Relaxed surfaces of MgTi2CrN4 (I-4m2)

Miller indices refer to the conventional cell with roughly a = 4.2 Å, c = 8.5 Å. A slab's termination, or an adsorbate's site, needn't be the most stable one. Unless it was free, the lattice is the bulk crystal's, which may come from another functional.

A (100) slab (4 Cr, 4 Mg, 16 N and 8 Ti atoms, net moment 10.2 μB), relaxed in RPBE:
32
Lattice="4.2592 0 0 0 8.5073 0 0 0 21.0887" pbc="T T F"
Mg 0 0.025 7.199
N 0 2.219 7.34
N 2.13 4.268 7.297
N 0 6.314 7.28
N 2.13 8.478 7.353
Cr 2.13 2.159 7.465
Ti 0 4.225 7.501
Ti 2.13 6.36 7.469
Ti 2.13 0.02 9.372
N 0 4.25 9.442
Cr 0 6.43 9.43
N 2.13 6.406 9.43
N 0 0.015 9.452
Ti 0 2.064 9.495
N 2.13 2.081 9.51
Mg 2.13 4.235 9.506
N 2.13 4.269 11.637
N 0 6.335 11.579
Ti 2.13 6.318 11.594
Mg 0 8.489 11.583
N 2.13 8.503 11.647
N 0 2.152 11.659
Cr 2.13 2.177 11.659
Ti 0 4.274 11.717
Ti 0 2.107 13.619
Cr 0 6.412 13.624
Ti 2.13 8.479 13.588
N 0 4.225 13.736
N 2.13 6.473 13.749
N 0 0.015 13.792
N 2.13 2.06 13.809
Mg 2.13 4.279 13.89

A (100) slab with H added as an adsorbate (8 Cr, 1 H, 8 Mg, 32 N and 16 Ti atoms, net moment 20.1 μB), relaxed in RPBE with the first 32 atoms held:
65
Lattice="-8.5183 0 0 -4.2592 -8.5073 0 0 0 21.0887" pbc="T T F"
Mg -8.518 -8.482 5.949
Mg -4.259 -8.482 5.949
N -6.389 -4.239 6.047
N -2.13 -4.239 6.047
N -8.518 -2.193 6.03
N -4.259 -2.193 6.03
N -8.518 -6.288 6.09
N -4.259 -6.288 6.09
N -6.389 -0.029 6.103
N -2.13 -0.029 6.103
Cr -10.648 -6.348 6.215
Cr -6.389 -6.348 6.215
Ti -6.389 -2.147 6.219
Ti -2.13 -2.147 6.219
Ti -8.518 -4.282 6.251
Ti -4.259 -4.282 6.251
Ti -10.648 -8.487 8.122
Ti -6.389 -8.487 8.122
N -8.518 -8.492 8.202
N -4.259 -8.492 8.202
Ti -8.518 -6.443 8.245
Ti -4.259 -6.443 8.245
N -8.518 -4.258 8.192
N -4.259 -4.258 8.192
Cr -8.518 -2.077 8.18
N -6.389 -2.101 8.18
Cr -4.259 -2.077 8.18
N -2.13 -2.101 8.18
N -10.648 -6.426 8.26
N -6.389 -6.426 8.26
Mg -10.648 -4.272 8.256
Mg -6.389 -4.272 8.256
N -8.518 -2.173 10.342
N -4.259 -2.178 10.308
Mg -8.518 -0.023 10.333
Mg -4.259 -0.028 10.339
N -8.518 -6.352 10.409
N -4.259 -6.35 10.409
Cr -10.648 -6.326 10.413
Cr -6.389 -6.326 10.413
N -6.387 -4.236 10.39
N -2.131 -4.236 10.39
Ti -6.359 -2.19 10.358
Ti -2.159 -2.19 10.358
N -6.386 0.001 10.397
N -2.132 0.001 10.397
Ti -8.518 -4.224 10.478
Ti -4.259 -4.22 10.49
Ti -6.383 -0.025 12.337
Ti -2.135 -0.025 12.337
Ti -8.518 -6.41 12.373
Ti -4.259 -6.408 12.371
Cr -8.518 -2.079 12.373
N -8.518 -8.473 12.545
N -4.259 -8.495 12.542
N -8.518 -4.272 12.483
N -4.259 -4.319 12.468
N -6.403 -2.029 12.451
N -2.115 -2.029 12.451
N -10.647 -6.441 12.553
N -6.39 -6.441 12.553
Cr -4.259 -2.082 12.567
Mg -6.386 -4.222 12.658
Mg -2.133 -4.222 12.658
H -4.259 -2.21 14.194

A (100) slab with H added as an adsorbate (8 Cr, 1 H, 8 Mg, 32 N and 16 Ti atoms, net moment 20.8 μB), relaxed in RPBE with the first 32 atoms held:
65
Lattice="-8.5183 0 0 -4.2592 -8.5073 0 0 0 21.0887" pbc="T T F"
Mg -8.518 -8.482 5.949
Mg -4.259 -8.482 5.949
N -6.389 -4.239 6.047
N -2.13 -4.239 6.047
N -8.518 -2.193 6.03
N -4.259 -2.193 6.03
N -8.518 -6.288 6.09
N -4.259 -6.288 6.09
N -6.389 -0.029 6.103
N -2.13 -0.029 6.103
Cr -10.648 -6.348 6.215
Cr -6.389 -6.348 6.215
Ti -6.389 -2.147 6.219
Ti -2.13 -2.147 6.219
Ti -8.518 -4.282 6.251
Ti -4.259 -4.282 6.251
Ti -10.648 -8.487 8.122
Ti -6.389 -8.487 8.122
N -8.518 -8.492 8.202
N -4.259 -8.492 8.202
Ti -8.518 -6.443 8.245
Ti -4.259 -6.443 8.245
N -8.518 -4.258 8.192
N -4.259 -4.258 8.192
Cr -8.518 -2.077 8.18
N -6.389 -2.101 8.18
Cr -4.259 -2.077 8.18
N -2.13 -2.101 8.18
N -10.648 -6.426 8.26
N -6.389 -6.426 8.26
Mg -10.648 -4.272 8.256
Mg -6.389 -4.272 8.256
N -8.518 -2.151 10.323
N -4.259 -2.162 10.318
Mg -4.259 -0.017 10.318
N -10.648 -8.504 10.429
N -6.389 -8.504 10.429
N -4.259 -6.372 10.424
Cr -10.648 -6.323 10.413
N -8.518 -6.35 10.397
Cr -6.389 -6.323 10.413
Ti -8.518 -4.227 10.386
N -6.388 -4.239 10.383
Ti -4.259 -4.223 10.386
N -2.13 -4.239 10.383
Ti -6.394 -2.197 10.354
Ti -2.125 -2.197 10.354
Mg -8.518 -0.027 10.371
Ti -6.263 -0.032 12.342
Ti -2.255 -0.032 12.342
Ti -8.518 -6.293 12.356
Ti -4.259 -6.265 12.362
Cr -8.518 -2.228 12.412
Cr -4.259 -2.179 12.387
N -8.518 -8.497 12.545
N -8.518 -4.292 12.519
N -4.259 -4.273 12.521
N -6.381 -2.037 12.503
N -2.137 -2.037 12.503
N -10.65 -6.44 12.569
N -6.387 -6.44 12.569
Mg -6.389 -4.225 12.637
Mg -2.129 -4.225 12.637
N -8.518 -0.019 12.723
H -8.518 -0.045 13.756

A (100) slab with OH added as an adsorbate (8 Cr, 1 H, 8 Mg, 32 N, 1 O and 16 Ti atoms, net moment 20.3 μB), relaxed in RPBE with the first 32 atoms held:
66
Lattice="-8.5183 0 0 -4.2592 -8.5073 0 0 0 21.0887" pbc="T T F"
Mg -8.518 -8.482 5.949
Mg -4.259 -8.482 5.949
N -6.389 -4.239 6.047
N -2.13 -4.239 6.047
N -8.518 -2.193 6.03
N -4.259 -2.193 6.03
N -8.518 -6.288 6.09
N -4.259 -6.288 6.09
N -6.389 -0.029 6.103
N -2.13 -0.029 6.103
Cr -10.648 -6.348 6.215
Cr -6.389 -6.348 6.215
Ti -6.389 -2.147 6.219
Ti -2.13 -2.147 6.219
Ti -8.518 -4.282 6.251
Ti -4.259 -4.282 6.251
Ti -10.648 -8.487 8.122
Ti -6.389 -8.487 8.122
N -8.518 -8.492 8.202
N -4.259 -8.492 8.202
Ti -8.518 -6.443 8.245
Ti -4.259 -6.443 8.245
N -8.518 -4.258 8.192
N -4.259 -4.258 8.192
Cr -8.518 -2.077 8.18
N -6.389 -2.101 8.18
Cr -4.259 -2.077 8.18
N -2.13 -2.101 8.18
N -10.648 -6.426 8.26
N -6.389 -6.426 8.26
Mg -10.648 -4.272 8.256
Mg -6.389 -4.272 8.256
N -8.518 -2.162 10.332
N -4.259 -2.19 10.337
Mg -4.259 -0.015 10.319
Mg -4.259 -8.482 10.359
Cr -10.665 -6.327 10.427
N -8.518 -6.35 10.404
Cr -6.372 -6.327 10.427
N -4.259 -6.33 10.381
Ti -8.518 -4.232 10.447
N -6.389 -4.244 10.399
N -2.129 -4.244 10.399
Ti -6.391 -2.201 10.351
Ti -2.127 -2.201 10.351
N -6.386 -0.003 10.398
N -2.132 -0.003 10.398
Ti -4.259 -4.302 10.563
Ti -6.343 -0.025 12.328
Ti -2.175 -0.025 12.328
Ti -8.518 -6.36 12.351
Cr -8.518 -2.102 12.371
Cr -4.259 -2.078 12.352
N -8.518 -8.494 12.531
N -10.632 -6.452 12.519
N -6.405 -6.452 12.519
N -8.518 -4.28 12.491
N -4.259 -4.207 12.483
N -6.387 -2.034 12.495
N -2.132 -2.034 12.495
N -4.259 -8.49 12.582
Mg -6.382 -4.229 12.671
Mg -2.136 -4.229 12.671
Ti -4.259 -6.509 12.771
O -4.259 -6.27 14.645
H -4.259 -7.055 15.214

A (100) slab (8 Cr, 8 Mg, 32 N and 16 Ti atoms, net moment 20.4 μB), relaxed in RPBE with the first 32 atoms held:
64
Lattice="-8.5183 0 0 -4.2592 -8.5073 0 0 0 21.0887" pbc="T T F"
Mg -8.518 -8.482 5.949
Mg -4.259 -8.482 5.949
N -6.389 -4.239 6.047
N -2.13 -4.239 6.047
N -8.518 -2.193 6.03
N -4.259 -2.193 6.03
N -8.518 -6.288 6.09
N -4.259 -6.288 6.09
N -6.389 -0.029 6.103
N -2.13 -0.029 6.103
Cr -10.648 -6.348 6.215
Cr -6.389 -6.348 6.215
Ti -6.389 -2.147 6.219
Ti -2.13 -2.147 6.219
Ti -8.518 -4.282 6.251
Ti -4.259 -4.282 6.251
Ti -10.648 -8.487 8.122
Ti -6.389 -8.487 8.122
N -8.518 -8.492 8.202
N -4.259 -8.492 8.202
Ti -8.518 -6.443 8.245
Ti -4.259 -6.443 8.245
N -8.518 -4.258 8.192
N -4.259 -4.258 8.192
Cr -8.518 -2.077 8.18
N -6.389 -2.101 8.18
Cr -4.259 -2.077 8.18
N -2.13 -2.101 8.18
N -10.648 -6.426 8.26
N -6.389 -6.426 8.26
Mg -10.648 -4.272 8.256
Mg -6.389 -4.272 8.256
N -8.518 -2.171 10.328
Ti -6.394 -2.192 10.348
N -4.259 -2.172 10.335
Ti -2.124 -2.192 10.348
Mg -8.518 -0.019 10.333
Mg -4.259 -0.018 10.333
N -8.518 -6.356 10.41
N -4.259 -6.356 10.409
Cr -10.647 -6.328 10.413
Cr -6.389 -6.328 10.413
N -6.389 -4.239 10.387
N -2.129 -4.239 10.387
N -6.389 -0.003 10.397
N -2.129 -0.003 10.397
Ti -8.518 -4.235 10.467
Ti -4.259 -4.234 10.466
Ti -6.39 -0.028 12.336
Ti -2.128 -0.028 12.336
Ti -8.518 -6.4 12.371
Ti -4.259 -6.402 12.37
Cr -8.518 -2.099 12.376
Cr -4.259 -2.091 12.367
N -8.518 -8.494 12.544
N -4.259 -8.49 12.544
N -8.518 -4.282 12.489
N -4.259 -4.279 12.485
N -6.386 -2.036 12.497
N -2.132 -2.036 12.497
N -10.649 -6.445 12.557
N -6.388 -6.445 12.557
Mg -6.388 -4.228 12.642
Mg -2.13 -4.228 12.642
